Relaxed point defects in NaAlP2 (P212121)

Each is one defect in a periodic cell, named by the atoms that it adds and removes. Nearby atoms may have rearranged, and its site needn't be the most stable one. Unless it was free, the lattice is the bulk crystal's, which may come from another functional.

P in place of one Al atom (Al31Na32P65, charge +2), relaxed in r2SCAN:
128
Lattice="10.3386 10.271 0 10.3386 -10.271 0 0 10.271 -13.6181" pbc="T T T"
P 11.152 2.574 -13.606
Al 11.095 7.692 -13.617
Al 13.712 10.249 -13.612
Al 8.541 10.261 -13.609
Al 8.546 15.41 -13.605
Al 8.535 5.102 -13.502
Al 3.426 10.27 -13.498
P 9.487 1.77 -12.389
P 12.813 3.363 -12.372
P 4.177 6.92 -12.281
P 14.501 6.868 -12.327
P 12.917 8.436 -12.29
P 7.747 8.482 -12.26
P 18.111 8.538 -12.305
P 9.333 12.067 -12.294
P 14.526 12.054 -12.3
P 7.737 13.623 -12.266
P 12.934 13.61 -12.29
P 9.353 17.236 -12.312
P 7.833 3.224 -12.231
P 9.33 6.915 -12.229
P 2.594 8.482 -12.227
P 4.116 12.162 -12.243
Na 16.88 5.768 -10.805
Na 16.704 10.88 -10.753
Na 6.63 10.989 -10.805
Na 11.704 10.988 -10.816
Na 11.726 16.066 -10.813
Na 11.691 0.536 -10.742
Na 6.489 5.973 -10.727
Na 11.651 5.972 -10.719
Na 8.806 8.433 -9.57
Na 13.972 8.392 -9.583
Na 19.151 8.373 -9.584
Na 8.837 13.525 -9.58
Na 13.982 13.56 -9.596
Na 13.959 3.253 -9.524
Na 8.735 3.351 -9.498
Na 3.652 8.376 -9.536
P 7.674 0.761 -8.189
P 11.257 4.335 -8.154
P 6.085 4.355 -8.164
P 2.5 5.905 -8.16
P 7.685 5.914 -8.15
P 12.858 5.891 -8.157
P 18.004 5.895 -8.161
P 11.247 9.464 -8.159
P 16.414 9.47 -8.161
P 7.679 11.037 -8.154
P 12.841 11.028 -8.186
P 11.247 14.614 -8.155
P 11.245 -0.797 -8.132
P 12.841 0.763 -8.144
P 16.414 4.331 -8.135
P 6.085 9.478 -8.147
Al 12.04 -2.595 -6.803
Al 9.453 0.02 -6.806
Al 14.637 0.011 -6.796
Al 6.876 2.545 -6.837
Al 12.045 2.546 -6.803
Al 17.218 2.543 -6.804
Al 4.292 5.148 -6.812
Al 9.474 5.149 -6.801
Al 14.638 5.144 -6.785
Al 19.801 5.155 -6.807
Al 6.885 7.69 -6.808
Al 12.055 7.676 -6.826
Al 17.207 7.678 -6.82
Al 9.467 10.277 -6.808
Al 14.626 10.282 -6.82
Al 12.056 12.814 -6.838
P 8.648 -1.773 -5.481
P 13.835 -1.787 -5.468
P 5.088 1.793 -5.482
P 10.249 1.796 -5.453
P 13.836 3.349 -5.457
P 3.496 3.352 -5.484
P 8.659 3.357 -5.485
P 19.019 3.351 -5.466
P 5.092 6.926 -5.465
P 10.269 6.926 -5.459
P 8.674 8.491 -5.452
P 13.832 8.496 -5.475
P 10.276 12.059 -5.47
P 10.243 -3.337 -5.446
P 15.431 1.788 -5.443
P 15.426 6.934 -5.444
Na 11.376 -5.851 -4.068
Na 16.528 -0.759 -4.052
Na 6.268 4.464 -4.074
Na 11.333 9.488 -4.144
Na 11.44 -0.661 -4.031
Na 6.198 -0.648 -4.041
Na 11.438 4.435 -4.024
Na 16.555 4.413 -4.037
Na 19.325 1.804 -2.948
Na 14.342 -3.239 -2.824
Na 9.019 -3.041 -2.848
Na 4.061 1.947 -2.826
Na 9.147 1.904 -2.8
Na 14.279 1.878 -2.814
Na 9.124 6.859 -2.843
Na 14.26 7.014 -2.826
P 11.821 -4.416 -1.382
P 15.5 -0.775 -1.352
P 17.098 0.777 -1.387
P 5.164 4.381 -1.406
P 10.451 9.603 -1.393
P 6.823 -4.365 -1.285
P 10.329 -0.787 -1.343
P 5.13 -0.748 -1.318
P 6.732 0.804 -1.312
P 11.917 0.776 -1.326
P 10.342 4.39 -1.341
P 15.549 4.367 -1.33
P 6.76 5.933 -1.34
P 11.936 5.951 -1.337
P 10.348 -6.054 -1.223
P 1.626 0.927 -1.202
Al 13.702 -5.122 -0.102
Al 18.899 -0.03 -0.1
Al 5.967 -2.551 -0.002
Al 16.307 -2.546 -0.014
Al 5.947 2.627 -0.018
Al 11.131 2.59 -0.015
Al 16.331 2.553 -0.023
Al 13.729 5.129 -0.001
Al 11.162 7.756 -0.012
